Relaxed surfaces of Yb3AlO (Pm-3m)

Miller indices refer to the conventional cell with roughly a = 4.8 Å. A slab's termination, or an adsorbate's site, needn't be the most stable one. Unless it was free, the lattice is the bulk crystal's, which may come from another functional.

A (100) slab (4 Al, 4 O and 12 Yb atoms), relaxed in RPBE with the first 10 atoms held:
20
Lattice="6.8481 0 0 0 6.8481 0 0 0 22.5035" pbc="T T F"
Yb 3.424 0 6.312
Yb 0 3.424 6.312
Al 0 0 6.774
Al 3.424 3.424 6.774
O 3.424 0 8.791
Yb 1.712 1.712 8.791
Yb 5.136 1.712 8.791
O 0 3.424 8.791
Yb 1.712 5.136 8.791
Yb 5.136 5.136 8.791
Al 0 0 11.212
Yb 3.424 0 11.212
Yb 0 3.424 11.212
Al 3.424 3.424 11.212
O 3.424 0 13.542
O 0 3.424 13.542
Yb 5.284 1.564 13.622
Yb 1.86 1.86 13.622
Yb 4.988 4.988 13.622
Yb 1.564 5.284 13.622

A (100) slab with N added as an adsorbate (4 Al, 1 N, 4 O and 12 Yb atoms), relaxed in RPBE with the first 10 atoms held:
21
Lattice="6.8481 0 0 0 6.8481 0 0 0 22.5035" pbc="T T F"
Yb 3.424 0 6.312
Yb 0 3.424 6.312
Al 0 0 6.774
Al 3.424 3.424 6.774
O 3.424 0 8.791
Yb 1.712 1.712 8.791
Yb 5.136 1.712 8.791
O 0 3.424 8.791
Yb 1.712 5.136 8.791
Yb 5.136 5.136 8.791
Yb 3.425 0.001 11.185
Yb 0 3.425 11.184
Al 3.425 3.425 11.217
Al 0 0.001 11.317
N 0.002 0.002 13.441
O 3.425 0.002 13.522
O 0.001 3.426 13.52
Yb 1.663 1.664 13.592
Yb 5.188 1.662 13.586
Yb 1.662 5.189 13.584
Yb 5.188 5.188 13.594

A (100) slab (6 Al, 6 O and 18 Yb atoms, net moment 3.4 μB), relaxed in r2SCAN with the first 10 atoms held:
30
Lattice="6.6828 0 0 0 6.6828 0 0 0 27.0537" pbc="T T F"
Al 0 0 12.345
Yb 3.341 0 12.345
Yb 0 3.341 12.345
Al 3.341 3.341 12.345
O 3.341 0 14.708
Yb 1.671 1.671 14.708
Yb 5.012 1.671 14.708
O 0 3.341 14.708
Yb 1.671 5.012 14.708
Yb 5.012 5.012 14.708
Yb 3.341 0 7.601
Yb 0 3.341 7.601
Al 0 0 8.019
Al 3.341 3.341 8.019
O 3.341 0 9.993
Yb 1.671 1.671 10.016
Yb 5.013 1.67 10.016
O 0 3.341 9.993
Yb 1.67 5.013 10.016
Yb 5.012 5.012 10.016
Al 0 0 17.059
Yb 3.341 0 17.075
Yb 0 3.341 17.075
Al 3.341 3.341 17.059
O 3.341 0 19.359
Yb 5.135 1.548 19.448
Yb 1.794 1.794 19.448
O 0 3.341 19.359
Yb 4.889 4.889 19.448
Yb 1.548 5.135 19.448

A (111) slab (4 Al, 4 O and 12 Yb atoms, net moment 3.8 μB), relaxed in r2SCAN with the first 10 atoms held:
20
Lattice="6.6828 0 0 3.3414 5.7875 0 0 0 24.7889" pbc="T T F"
Al 3.341 1.929 10.348
Yb 6.683 1.929 10.348
Yb 5.012 4.823 10.348
Yb 8.354 4.823 10.348
O 6.683 3.858 11.712
Al 0 0 13.077
Yb 3.341 0 13.077
Yb 1.671 2.894 13.077
Yb 5.012 2.894 13.077
O 3.341 1.929 14.441
Yb 1.661 0.959 7.574
Yb 5.022 0.959 7.574
Yb 3.341 3.87 7.574
Al 6.683 3.858 7.758
O 0 0 8.959
Al 6.683 3.858 15.583
Yb 1.659 0.958 15.914
Yb 5.024 0.958 15.914
Yb 3.341 3.872 15.914
O 0 0 16.78

A (110) slab (4 Al, 4 O and 12 Yb atoms, net moment 3 μB), relaxed in r2SCAN:
20
Lattice="4.7255 0 0 0 6.6828 0 0 0 28.6057" pbc="T T F"
Yb 2.363 2.044 7.95
Yb 0 6.565 9.202
O 2.363 0.143 9.295
Al 0 3.143 9.538
Yb 2.363 4.87 10.728
Yb 2.363 1.508 11.137
Al 0 6.666 12.641
Yb 0 3.349 12.662
O 2.363 3.354 12.652
Yb 2.363 5.135 14.159
Yb 2.363 1.794 14.447
Yb 0 0.007 15.943
O 2.363 0.013 15.954
Al 0 3.324 15.965
Yb 2.363 4.849 17.468
Yb 2.363 1.529 17.878
Al 0 6.484 19.067
O 2.363 3.485 19.31
Yb 0 3.223 19.403
Yb 2.363 5.385 20.655

A (221) slab (7 Al, 7 O and 21 Yb atoms, net moment 6.1 μB), relaxed in r2SCAN with the first 12 atoms held:
35
Lattice="6.6828 0 0 3.3414 10.0242 0 0 0 26.2661" pbc="T T F"
Al 3.341 7.797 11.558
Yb 6.683 7.797 11.558
O 3.341 0 12.345
Yb 1.671 5.012 12.345
Yb 5.012 5.012 12.345
Yb 3.341 2.228 13.133
Al 6.683 2.228 13.133
O 3.341 4.455 13.921
Yb 5.012 9.467 13.921
Yb 8.354 9.467 13.921
Yb 3.341 6.683 14.708
Al 6.683 6.683 14.708
Yb 1.688 1.858 7.719
Yb 4.995 1.858 7.719
Yb 3.341 8.96 8.266
Al 6.683 9.018 8.506
Yb 5.034 6.028 9.092
Yb 8.332 6.028 9.092
O 6.683 1.137 9.165
Al 3.341 3.351 10.031
Yb 6.683 3.268 10.198
O 6.683 5.568 10.711
Yb 1.667 0.51 10.769
Yb 5.016 0.51 10.769
O 3.341 8.919 15.484
Yb 1.694 3.873 15.56
Yb 4.989 3.873 15.56
Al 3.341 1.003 16.113
Yb 6.683 1.179 16.441
O 6.683 3.379 16.865
Yb 5.053 8.231 17.169
Yb 8.313 8.231 17.169
Al 3.341 5.607 17.574
Yb 6.683 5.276 18.151
O 6.683 7.408 18.23
